Relaxed structures from a DFT study of butanal adsorbed on amorphous Si2N2O with 1.7 NH2, 3.4 OH and 3.4 NH per nm²

They can include metastable forms and reference structures, such as a clean host or a free molecule. Learned potentials proposed many of the starting structures, and made any amorphous part.

A slab (C4H32N38O19Si35), relaxed in r2SCAN+rVV10 with the first 43 atoms held:
128
Lattice="10.922 0 0 0.0679 10.7905 0 0 0 33" pbc="T T F"
H 0.708 9.594 5
H 10.115 7.177 5.79
N 0.896 10.101 5.853
H 7.609 5.787 5.981
H 4.85 7.588 6.139
H 3.106 3.447 6.18
H 0.412 4.178 6.151
H 6.426 8.573 6.28
H 3.903 5.499 6.486
H 7.761 3.693 6.649
O 9.733 1.228 6.785
H 4.053 0.94 6.923
N 7.094 8.241 6.956
Si 10.594 10.637 6.956
N 2.712 3.195 7.079
Si 4.576 6.609 7.206
Si 7.427 6.565 7.23
Si 10.137 7.73 7.165
N 9.49 9.339 7.226
N 7.232 0.273 7.261
Si 1.631 9.395 7.302
H 3.095 9.39 7.338
N 7.762 3.068 7.436
Si 1.142 3.917 7.402
H 6.286 0.528 7.525
Si 8.35 1.5 7.583
N 0.922 7.84 7.628
Si 3.59 1.934 7.909
Si 7.85 9.495 7.861
N 6.018 6.035 8.082
N 8.939 6.819 8.06
N 0.775 10.541 8.269
N 3.588 7.161 8.469
O 0.424 2.97 8.571
N 1.164 5.246 8.554
Si 1.85 6.815 8.665
O 4.874 2.335 8.835
O 2.588 1.441 9.069
Si 8.107 3.356 9.133
N 8.503 1.684 9.304
N 9.365 4.446 9.44
Si 9.002 6.091 9.548
Si 0.161 4.258 9.594
Si 1.461 0.437 9.604
N 7.648 9.654 9.608
Si 6.167 5.468 9.733
N 6.686 3.827 9.953
Si 7.761 0.532 10.244
Si 3.836 7.174 10.189
Si 5.571 2.563 10.285
O 10.34 6.594 10.299
N 2.104 7.25 10.349
O 2.452 10.033 10.265
N 7.53 6.298 10.397
O 4.795 5.886 10.496
N 0.435 1.038 10.884
N 6.261 1.102 10.948
N 0.134 9.101 11.049
O 4.385 8.374 11.143
Si 1.806 8.777 11.06
O 4.603 3.341 11.309
N 0.407 4.016 11.327
Si 7.949 9.211 11.323
Si 10.413 7.642 11.548
N 8.796 10.73 11.524
Si 10.46 10.602 11.654
Si 0.827 2.413 11.864
N 8.818 7.917 11.966
Si 7.987 6.409 12.057
N 2.442 2.25 12.346
Si 5.923 0.199 12.443
N 6.627 9.358 12.42
Si 3.688 3.383 12.609
Si 10.748 5.089 12.712
N 0.36 6.757 12.712
N 2.305 8.695 12.716
Si 3.986 8.99 12.659
N 8.988 5.191 12.829
N 4.307 10.704 12.754
O 3.226 4.846 13.101
O 10.903 2.125 13.275
N 6.843 6.467 13.276
O 10.72 10.44 13.28
Si 3.237 1.137 13.423
O 6.609 1.079 13.651
Si 6.446 8.11 13.705
Si 1.371 7.693 13.772
N 4.343 2.432 13.913
O 6.657 3.833 13.926
N 4.769 8.237 13.957
N 0.668 4.539 14.119
Si 7.721 5.087 14.105
Si 0.321 0.828 14.218
H 0.587 3.539 14.254
Si 6.004 2.412 14.368
H 4.258 7.469 14.385
N 2.003 0.669 14.523
Si 2.288 5.038 14.453
H 10.726 9.048 14.519
N 2.334 6.698 14.785
O 0.492 8.491 14.905
O 7.358 8.56 14.989
H 9.905 3.925 15.226
H 2.28 10.729 15.196
H 3.395 3.414 15.415
N 8.906 3.971 15.412
H 7.668 7.771 15.463
H 9.548 0.534 15.608
O 10.443 0.887 15.63
O 7.733 5.841 15.624
H 8.528 3.059 15.657
O 2.861 4.174 15.705
H 2.231 6.939 15.764
N 6.377 2.198 16.032
H 10.317 6.178 16.033
H 6.273 1.261 16.398
C 8.582 5.007 16.404
H 6.006 2.863 16.696
C 9.797 5.757 16.901
H 8.009 4.576 17.233
H 10.48 5.039 17.371
H 8.744 7.559 17.416
H 0.253 8.1 17.471
C 9.451 6.867 17.884
C 10.69 7.631 18.33
H 8.936 6.44 18.752
H 0.489 6.962 18.807
H 10.439 8.415 19.045

A slab (C4H32N38O19Si35), relaxed in r2SCAN+rVV10 with the first 43 atoms held:
128
Lattice="10.922 0 0 0.0679 10.7905 0 0 0 33" pbc="T T F"
H 0.708 9.594 5
H 10.115 7.177 5.79
N 0.896 10.101 5.853
H 7.609 5.787 5.981
H 4.85 7.588 6.139
H 3.106 3.447 6.18
H 0.412 4.178 6.151
H 6.426 8.573 6.28
H 3.903 5.499 6.486
H 7.761 3.693 6.649
O 9.733 1.228 6.785
H 4.053 0.94 6.923
N 7.094 8.241 6.956
Si 10.594 10.637 6.956
N 2.712 3.195 7.079
Si 4.576 6.609 7.206
Si 7.427 6.565 7.23
Si 10.137 7.73 7.165
N 9.49 9.339 7.226
N 7.232 0.273 7.261
Si 1.631 9.395 7.302
H 3.095 9.39 7.338
N 7.762 3.068 7.436
Si 1.142 3.917 7.402
H 6.286 0.528 7.525
Si 8.35 1.5 7.583
N 0.922 7.84 7.628
Si 3.59 1.934 7.909
Si 7.85 9.495 7.861
N 6.018 6.035 8.082
N 8.939 6.819 8.06
N 0.775 10.541 8.269
N 3.588 7.161 8.469
O 0.424 2.97 8.571
N 1.164 5.246 8.554
Si 1.85 6.815 8.665
O 4.874 2.335 8.835
O 2.588 1.441 9.069
Si 8.107 3.356 9.133
N 8.503 1.684 9.304
N 9.365 4.446 9.44
Si 9.002 6.091 9.548
Si 0.161 4.258 9.594
Si 1.46 0.439 9.604
N 7.647 9.652 9.608
Si 6.168 5.467 9.734
N 6.687 3.826 9.953
Si 7.76 0.531 10.242
Si 3.837 7.174 10.188
Si 5.572 2.562 10.284
O 10.338 6.595 10.301
N 2.104 7.25 10.348
O 2.451 10.034 10.263
N 7.531 6.296 10.401
O 4.795 5.886 10.496
N 0.432 1.04 10.883
N 6.26 1.1 10.945
O 4.392 8.376 11.135
Si 1.806 8.778 11.057
N 0.133 9.101 11.052
O 4.603 3.344 11.304
N 0.405 4.02 11.329
Si 7.949 9.209 11.323
N 8.794 10.729 11.523
Si 10.413 7.643 11.552
Si 10.458 10.604 11.653
Si 0.825 2.416 11.862
N 8.817 7.915 11.969
Si 7.988 6.406 12.063
N 2.44 2.247 12.337
Si 5.923 0.198 12.441
N 6.628 9.356 12.423
Si 3.685 3.38 12.602
Si 10.745 5.091 12.717
N 0.36 6.76 12.718
N 2.312 8.694 12.706
Si 3.992 8.99 12.651
N 8.985 5.191 12.842
N 4.307 10.703 12.751
O 3.215 4.842 13.093
O 10.902 2.134 13.274
N 6.845 6.465 13.283
O 10.713 10.449 13.28
Si 3.234 1.136 13.417
O 6.612 1.075 13.646
Si 6.444 8.108 13.708
Si 1.383 7.697 13.769
N 4.34 2.432 13.903
O 6.67 3.812 13.954
N 4.767 8.234 13.952
N 0.659 4.546 14.132
Si 7.71 5.086 14.12
Si 0.317 0.838 14.215
H 0.554 3.552 14.287
Si 5.996 2.395 14.377
H 4.254 7.466 14.377
N 2 0.672 14.518
Si 2.289 5.036 14.45
H 10.769 9.081 14.496
N 2.342 6.696 14.779
O 0.533 8.529 14.894
O 7.351 8.559 14.998
H 2.271 10.722 15.181
H 9.92 4.242 15.321
H 3.39 3.406 15.405
N 8.928 4.025 15.433
H 7.614 7.779 15.509
H 9.554 0.503 15.609
O 10.43 0.904 15.624
H 8.802 3.025 15.564
O 2.862 4.17 15.7
O 7.632 5.799 15.66
H 2.243 6.938 15.758
N 6.308 2.12 16.042
H 10.631 6.153 15.978
H 6.24 1.156 16.341
C 8.292 4.844 16.479
H 9.587 7.399 16.594
H 5.865 2.716 16.727
C 10.166 6.525 16.895
H 7.556 4.218 16.992
C 9.237 5.472 17.482
H 0.913 7.773 17.47
H 9.815 4.66 17.939
C 0.331 6.944 17.874
H 1.008 6.114 18.092
H 8.636 5.913 18.284
H 10.824 7.277 18.823

A slab (C4H32N38O19Si35), relaxed in r2SCAN+rVV10 with the first 43 atoms held:
128
Lattice="10.922 0 0 0.0679 10.7905 0 0 0 33" pbc="T T F"
H 0.708 9.594 5
H 10.115 7.177 5.79
N 0.896 10.101 5.853
H 7.609 5.787 5.981
H 4.85 7.588 6.139
H 3.106 3.447 6.18
H 0.412 4.178 6.151
H 6.426 8.573 6.28
H 3.903 5.499 6.486
H 7.761 3.693 6.649
O 9.733 1.228 6.785
H 4.053 0.94 6.923
N 7.094 8.241 6.956
Si 10.594 10.637 6.956
N 2.712 3.195 7.079
Si 4.576 6.609 7.206
Si 7.427 6.565 7.23
Si 10.137 7.73 7.165
N 9.49 9.339 7.226
N 7.232 0.273 7.261
Si 1.631 9.395 7.302
H 3.095 9.39 7.338
N 7.762 3.068 7.436
Si 1.142 3.917 7.402
H 6.286 0.528 7.525
Si 8.35 1.5 7.583
N 0.922 7.84 7.628
Si 3.59 1.934 7.909
Si 7.85 9.495 7.861
N 6.018 6.035 8.082
N 8.939 6.819 8.06
N 0.775 10.541 8.269
N 3.588 7.161 8.469
O 0.424 2.97 8.571
N 1.164 5.246 8.554
Si 1.85 6.815 8.665
O 4.874 2.335 8.835
O 2.588 1.441 9.069
Si 8.107 3.356 9.133
N 8.503 1.684 9.304
N 9.365 4.446 9.44
Si 9.002 6.091 9.548
Si 0.161 4.258 9.594
Si 1.461 0.438 9.605
N 7.648 9.653 9.609
Si 6.166 5.467 9.732
N 6.687 3.827 9.953
Si 7.761 0.532 10.244
Si 3.836 7.174 10.189
Si 5.572 2.563 10.284
O 10.339 6.596 10.298
N 2.104 7.251 10.349
O 2.451 10.034 10.267
N 7.529 6.3 10.396
O 4.794 5.886 10.496
N 0.433 1.038 10.884
N 6.262 1.102 10.947
O 4.387 8.374 11.143
Si 1.806 8.778 11.062
N 0.134 9.101 11.051
O 4.604 3.342 11.307
N 0.409 4.017 11.327
Si 7.949 9.211 11.325
Si 10.413 7.642 11.549
N 8.796 10.73 11.525
Si 10.459 10.602 11.656
Si 0.825 2.415 11.863
N 8.817 7.915 11.967
Si 7.986 6.407 12.055
N 2.44 2.248 12.338
Si 5.925 0.202 12.444
N 6.629 9.36 12.424
Si 3.682 3.384 12.603
Si 10.75 5.089 12.715
N 0.358 6.758 12.713
N 2.306 8.696 12.716
Si 3.989 8.99 12.659
N 8.988 5.177 12.812
N 4.309 10.705 12.754
O 3.219 4.848 13.092
O 10.905 2.129 13.277
N 6.848 6.463 13.282
O 10.717 10.441 13.282
Si 3.235 1.136 13.417
O 6.607 1.094 13.648
Si 6.449 8.108 13.71
Si 1.371 7.695 13.775
N 4.333 2.436 13.909
O 6.633 3.853 13.949
N 4.773 8.239 13.958
N 0.665 4.553 14.127
Si 7.737 5.077 14.089
Si 0.324 0.829 14.216
H 0.577 3.559 14.291
Si 5.989 2.418 14.368
Si 2.289 5.044 14.449
H 4.257 7.477 14.391
N 2.005 0.665 14.518
H 10.722 9.037 14.54
N 2.348 6.703 14.78
O 0.5 8.488 14.914
O 7.356 8.553 14.999
H 9.799 3.502 15.181
H 2.281 10.717 15.181
H 3.39 3.411 15.4
N 8.883 3.868 15.403
H 7.749 7.773 15.424
H 9.549 0.575 15.615
O 10.453 0.906 15.631
O 7.94 5.865 15.571
O 2.867 4.177 15.698
H 8.297 3.133 15.806
H 2.23 6.94 15.758
N 6.339 2.188 16.038
H 9.9 5.535 16.138
C 8.914 5.067 16.242
H 6.249 1.242 16.382
H 5.924 2.828 16.701
C 8.56 4.862 17.695
H 7.584 4.366 17.752
H 7.785 6.836 18.009
H 9.298 4.181 18.135
H 9.495 6.676 18.363
C 8.526 6.175 18.468
C 8.202 5.972 19.941
H 7.225 5.499 20.064
H 8.944 5.332 20.423
H 8.181 6.921 20.478

A slab (C4H32N38O19Si35), relaxed in r2SCAN+rVV10 with the first 43 atoms held:
128
Lattice="10.922 0 0 0.0679 10.7905 0 0 0 33" pbc="T T F"
H 0.708 9.594 5
H 10.115 7.177 5.79
N 0.896 10.101 5.853
H 7.609 5.787 5.981
H 4.85 7.588 6.139
H 3.106 3.447 6.18
H 0.412 4.178 6.151
H 6.426 8.573 6.28
H 3.903 5.499 6.486
H 7.761 3.693 6.649
O 9.733 1.228 6.785
H 4.053 0.94 6.923
N 7.094 8.241 6.956
Si 10.594 10.637 6.956
N 2.712 3.195 7.079
Si 4.576 6.609 7.206
Si 7.427 6.565 7.23
Si 10.137 7.73 7.165
N 9.49 9.339 7.226
N 7.232 0.273 7.261
Si 1.631 9.395 7.302
H 3.095 9.39 7.338
N 7.762 3.068 7.436
Si 1.142 3.917 7.402
H 6.286 0.528 7.525
Si 8.35 1.5 7.583
N 0.922 7.84 7.628
Si 3.59 1.934 7.909
Si 7.85 9.495 7.861
N 6.018 6.035 8.082
N 8.939 6.819 8.06
N 0.775 10.541 8.269
N 3.588 7.161 8.469
O 0.424 2.97 8.571
N 1.164 5.246 8.554
Si 1.85 6.815 8.665
O 4.874 2.335 8.835
O 2.588 1.441 9.069
Si 8.107 3.356 9.133
N 8.503 1.684 9.304
N 9.365 4.446 9.44
Si 9.002 6.091 9.548
Si 0.161 4.258 9.594
Si 1.458 0.441 9.609
N 7.653 9.654 9.613
Si 6.162 5.465 9.728
N 6.687 3.828 9.953
Si 3.834 7.176 10.189
Si 7.767 0.533 10.251
Si 5.569 2.564 10.286
O 10.334 6.604 10.295
N 2.103 7.254 10.347
O 2.449 10.034 10.27
N 7.524 6.303 10.389
O 4.795 5.889 10.496
N 0.434 1.042 10.888
N 6.264 1.104 10.953
O 4.391 8.372 11.145
Si 1.802 8.779 11.064
N 0.131 9.104 11.064
O 4.607 3.359 11.306
N 0.404 4.019 11.327
Si 7.957 9.211 11.327
N 8.799 10.729 11.533
Si 10.418 7.64 11.553
Si 10.466 10.611 11.673
Si 0.825 2.421 11.879
Si 7.992 6.409 12.035
N 8.819 7.911 11.976
N 2.45 2.24 12.33
Si 5.925 0.193 12.444
N 6.633 9.349 12.426
Si 3.68 3.382 12.601
Si 10.73 5.071 12.724
N 0.356 6.742 12.706
N 2.307 8.681 12.716
Si 3.983 8.987 12.659
N 8.962 5.157 12.803
N 4.311 10.698 12.752
O 3.186 4.831 13.104
O 10.901 2.131 13.272
N 6.834 6.462 13.266
O 10.73 10.452 13.298
Si 3.245 1.139 13.414
O 6.618 1.052 13.662
Si 6.439 8.113 13.711
Si 1.376 7.67 13.774
N 4.364 2.438 13.891
O 6.77 3.764 14.043
Si 7.68 5.117 14.028
N 4.769 8.238 13.962
N 0.63 4.55 14.127
Si 0.336 0.857 14.224
Si 6.006 2.365 14.403
H 4.245 7.487 14.408
N 2.022 0.675 14.519
Si 2.248 5.008 14.461
H 10.792 9.09 14.514
H 0.239 3.773 14.634
N 2.353 6.677 14.782
O 0.515 8.484 14.904
O 7.352 8.504 15.012
H 2.289 10.719 15.177
H 3.323 3.369 15.441
H 7.795 7.742 15.409
O 8.053 5.623 15.53
H 9.572 0.631 15.628
O 10.501 0.881 15.66
O 2.818 4.15 15.722
H 2.197 6.913 15.756
N 6.256 2.063 16.074
N 9.044 3.565 16.132
H 8.429 2.759 16.172
H 10.514 6.418 16.19
H 6.13 1.104 16.366
H 9.912 3.357 16.605
C 8.382 4.737 16.631
H 5.833 2.681 16.751
H 0.29 5.05 17.036
H 7.419 4.465 17.081
C 10.585 5.938 17.168
C 9.191 5.536 17.637
H 1.348 7.14 17.849
H 8.616 6.436 17.878
C 0.333 6.882 18.158
H 10.695 7.816 18.244
H 9.256 4.949 18.56
H 0.399 6.434 19.153
